Relaxed structures: P4/nmm NaMgAs(001) on R-3m CuFeO2(01-12)

4 cells of NaMgAs(001) on 2 of CuFeO2(01-12), with [110] along [2-1-10]; the film is strained by −2.8% and −2.8% in the plane and +1.6% along its normal. The learned potential PET-MAD placed the film on the substrate, for up to three pairs of terminations. DFT then relaxed up to 6 Å on each side of the interface, with the rest of the substrate held and the rest of the film rigid, and the same atoms of each slab alone.

The interface (24 As, 36 Cu, 36 Fe, 24 Mg, 24 Na and 72 O atoms), relaxed in r2SCAN+rVV10:
216
Lattice="6.0033 0 0 0 11.9999 0 0 0 56" pbc="T T F"
O 1.499 4.728 6.949
O 4.501 4.728 6.949
O 1.498 10.728 6.947
O 4.5 10.728 6.947
Cu 1.502 2.951 7.509
Cu 4.503 2.951 7.509
Fe 3 5.736 7.516
Fe 6.002 5.736 7.516
Cu 1.501 8.951 7.509
Cu 4.503 8.951 7.509
Fe 3 11.736 7.516
Fe 6.001 11.736 7.516
O 1.503 1.114 7.879
O 4.504 1.114 7.879
O 1.502 7.114 7.878
O 4.504 7.114 7.878
O 0 5.502 9.427
O 3.002 5.502 9.427
O 0 11.503 9.427
O 3.002 11.503 9.427
Fe 1.5 0.735 9.851
Fe 4.502 0.735 9.851
Cu 0.003 3.718 9.92
Cu 3.004 3.718 9.92
Fe 1.5 6.735 9.85
Fe 4.502 6.735 9.85
Cu 0.003 9.719 9.92
Cu 3.004 9.719 9.92
O 0.001 1.932 10.385
O 3.002 1.932 10.385
O 0.001 7.932 10.385
O 3.002 7.932 10.385
O 1.501 0.239 11.775
O 4.503 0.239 11.775
O 1.501 6.239 11.775
O 4.503 6.239 11.775
Fe 0 1.495 12.301
Fe 3.002 1.495 12.301
Cu 1.501 4.495 12.301
Cu 4.503 4.495 12.301
Fe 0 7.495 12.301
Fe 3.002 7.495 12.301
Cu 1.501 10.495 12.301
Cu 4.503 10.495 12.301
O 1.501 2.751 12.828
O 4.503 2.751 12.828
O 1.501 8.751 12.828
O 4.503 8.751 12.828
O 0 0.99 14.264
O 3.002 0.99 14.264
O 0 6.99 14.264
O 3.002 6.99 14.264
Fe 1.501 2.246 14.79
Fe 4.503 2.246 14.79
Cu 0 5.246 14.79
Cu 3.002 5.246 14.79
Fe 1.501 8.246 14.79
Fe 4.503 8.246 14.79
Cu 0 11.246 14.79
Cu 3.002 11.246 14.79
O 0 3.502 15.316
O 3.002 3.502 15.316
O 0 9.502 15.316
O 3.002 9.502 15.316
O 1.501 1.741 16.753
O 4.503 1.741 16.753
O 1.501 7.741 16.753
O 4.503 7.741 16.753
Fe 0 2.997 17.279
Fe 3.002 2.997 17.279
Cu 1.501 5.997 17.279
Cu 4.503 5.997 17.279
Fe 0 8.997 17.279
Fe 3.002 8.997 17.279
Cu 1.501 11.996 17.279
Cu 4.503 11.996 17.279
O 1.501 4.252 17.805
O 4.503 4.252 17.805
O 1.501 10.252 17.805
O 4.503 10.252 17.805
O 0 2.492 19.241
O 3.002 2.492 19.241
O 0 8.492 19.241
O 3.002 8.492 19.241
Cu 0 0.748 19.767
Cu 3.002 0.748 19.767
Fe 1.501 3.748 19.767
Fe 4.503 3.748 19.767
Cu 0 6.747 19.767
Cu 3.002 6.747 19.767
Fe 1.501 9.747 19.767
Fe 4.503 9.747 19.767
O 0 5.003 20.294
O 3.002 5.003 20.294
O 0 11.003 20.294
O 3.002 11.003 20.294
O 1.501 3.243 21.73
O 4.503 3.243 21.73
O 1.501 9.243 21.73
O 4.503 9.243 21.73
Cu 1.501 1.498 22.256
Cu 4.503 1.498 22.256
Fe 0 4.498 22.256
Fe 3.002 4.498 22.256
Cu 1.501 7.498 22.256
Cu 4.503 7.498 22.256
Fe 0 10.498 22.256
Fe 3.002 10.498 22.256
O 1.499 5.752 22.775
O 4.504 5.752 22.775
O 1.499 11.752 22.775
O 4.504 11.752 22.775
O -0.001 3.981 24.222
O 3.001 3.993 24.214
O -0.001 9.98 24.222
O 3.001 9.993 24.214
Cu 3.002 2.246 24.648
Cu 3.002 8.245 24.647
Cu 6.002 2.232 24.684
Fe 1.504 5.211 24.742
Fe 4.498 5.211 24.742
Cu 6.002 8.232 24.684
Fe 1.504 11.211 24.742
Fe 4.497 11.21 24.742
O 3.001 0.518 25.157
O 6.002 0.489 25.188
O 3.001 6.518 25.157
O 6.002 6.489 25.188
O 1.545 4.829 26.777
O 4.456 4.83 26.775
O 1.544 10.83 26.777
O 4.456 10.829 26.776
Fe 6.001 0.078 27.117
Fe 2.999 0.349 27.092
Cu 1.501 3.025 27.065
Cu 4.497 3.025 27.064
Fe 6.001 6.078 27.117
Fe 2.999 6.35 27.092
Cu 1.501 9.025 27.065
Cu 4.498 9.024 27.064
O 1.425 1.304 27.657
O 4.573 1.304 27.657
O 1.425 7.304 27.657
O 4.574 7.304 27.658
Na 5.995 1.768 29.537
Na 5.996 7.768 29.537
Na 2.99 4.474 29.579
Na 2.991 10.474 29.579
As 5.994 4.666 30.629
As 5.994 10.666 30.629
As 2.992 1.648 30.713
As 2.992 7.648 30.713
Mg 1.49 0.158 32.249
Mg 4.495 0.158 32.249
Mg 1.49 6.158 32.249
Mg 4.495 6.158 32.249
Mg 1.489 3.15 32.266
Mg 4.495 3.15 32.266
Mg 1.489 9.15 32.266
Mg 4.495 9.15 32.266
As 5.994 1.653 33.876
As 2.992 4.657 33.864
As 5.994 7.653 33.876
As 2.992 10.657 33.865
Na 2.992 1.655 34.894
Na 5.994 4.655 34.894
Na 2.992 7.655 34.894
Na 5.994 10.655 34.894
Na 5.994 1.657 36.835
Na 2.993 4.657 36.835
Na 5.994 7.656 36.835
Na 2.993 10.656 36.835
As 2.994 1.655 37.877
As 5.995 4.655 37.877
As 2.994 7.655 37.877
As 5.995 10.655 37.877
Mg 1.492 0.157 39.466
Mg 4.494 0.157 39.465
Mg 1.492 3.157 39.465
Mg 4.494 3.157 39.466
Mg 1.492 6.157 39.466
Mg 4.494 6.157 39.465
Mg 1.492 9.156 39.465
Mg 4.494 9.156 39.466
As 5.995 1.655 41.052
As 2.993 4.655 41.052
As 5.995 7.655 41.052
As 2.993 10.655 41.052
Na 2.992 1.655 42.094
Na 5.994 4.655 42.094
Na 2.992 7.655 42.094
Na 5.994 10.655 42.094
Na 5.994 1.657 44.035
Na 2.993 4.657 44.035
Na 5.994 7.656 44.035
Na 2.993 10.656 44.035
As 2.986 1.656 45.039
As 5.988 4.656 45.039
As 2.986 7.656 45.039
As 5.988 10.656 45.039
Mg 1.482 0.158 46.619
Mg 4.481 0.156 46.619
Mg 1.479 3.156 46.619
Mg 4.484 3.158 46.619
Mg 1.482 6.158 46.619
Mg 4.481 6.156 46.619
Mg 1.479 9.156 46.619
Mg 4.484 9.158 46.619
As 5.983 1.658 48.223
As 2.981 4.658 48.223
As 5.983 7.658 48.223
As 2.981 10.658 48.223
Na 2.983 1.661 49.161
Na 5.984 4.661 49.161
Na 2.983 7.661 49.161
Na 5.984 10.661 49.161

The strained slab of P4/nmm NaMgAs(001) alone (24 As, 24 Mg and 24 Na atoms), relaxed in r2SCAN+rVV10:
72
Lattice="6.0033 0 0 0 11.9999 0 0 0 33.6" pbc="T T F"
Na 5.994 1.659 7.047
Na 2.992 4.659 7.047
Na 5.994 7.659 7.047
Na 2.992 10.659 7.047
As 2.992 1.657 7.992
As 5.994 4.657 7.992
As 2.992 7.657 7.992
As 5.994 10.657 7.992
Mg 1.492 0.157 9.605
Mg 4.493 0.157 9.605
Mg 1.492 3.157 9.605
Mg 4.493 3.157 9.605
Mg 1.492 6.157 9.605
Mg 4.493 6.157 9.605
Mg 1.492 9.157 9.605
Mg 4.493 9.157 9.605
As 5.994 1.657 11.192
As 2.993 4.657 11.192
As 5.994 7.657 11.192
As 2.993 10.657 11.192
Na 2.993 1.655 12.224
Na 5.995 4.655 12.224
Na 2.993 7.655 12.224
Na 5.995 10.655 12.224
Na 5.995 1.657 14.165
Na 2.994 4.657 14.165
Na 5.995 7.657 14.165
Na 2.994 10.657 14.165
As 2.995 1.655 15.207
As 5.996 4.655 15.207
As 2.995 7.655 15.207
As 5.996 10.655 15.207
Mg 1.493 0.157 16.796
Mg 4.495 0.157 16.794
Mg 1.493 3.157 16.794
Mg 4.494 3.157 16.796
Mg 1.493 6.157 16.796
Mg 4.495 6.157 16.794
Mg 1.493 9.157 16.794
Mg 4.494 9.157 16.796
As 5.995 1.656 18.382
As 2.994 4.655 18.382
As 5.995 7.655 18.382
As 2.994 10.655 18.382
Na 2.993 1.655 19.424
Na 5.995 4.655 19.424
Na 2.993 7.655 19.424
Na 5.995 10.655 19.424
Na 5.995 1.657 21.365
Na 2.994 4.657 21.365
Na 5.995 7.657 21.365
Na 2.994 10.657 21.365
As 2.987 1.657 22.369
As 5.989 4.657 22.369
As 2.987 7.657 22.369
As 5.989 10.657 22.369
Mg 1.483 0.158 23.949
Mg 4.482 0.156 23.949
Mg 1.48 3.156 23.949
Mg 4.484 3.158 23.949
Mg 1.483 6.158 23.949
Mg 4.482 6.156 23.949
Mg 1.48 9.156 23.949
Mg 4.484 9.158 23.949
As 5.984 1.658 25.553
As 2.982 4.658 25.553
As 5.984 7.658 25.553
As 2.982 10.658 25.553
Na 2.983 1.662 26.491
Na 5.985 4.662 26.491
Na 2.983 7.662 26.491
Na 5.985 10.662 26.491
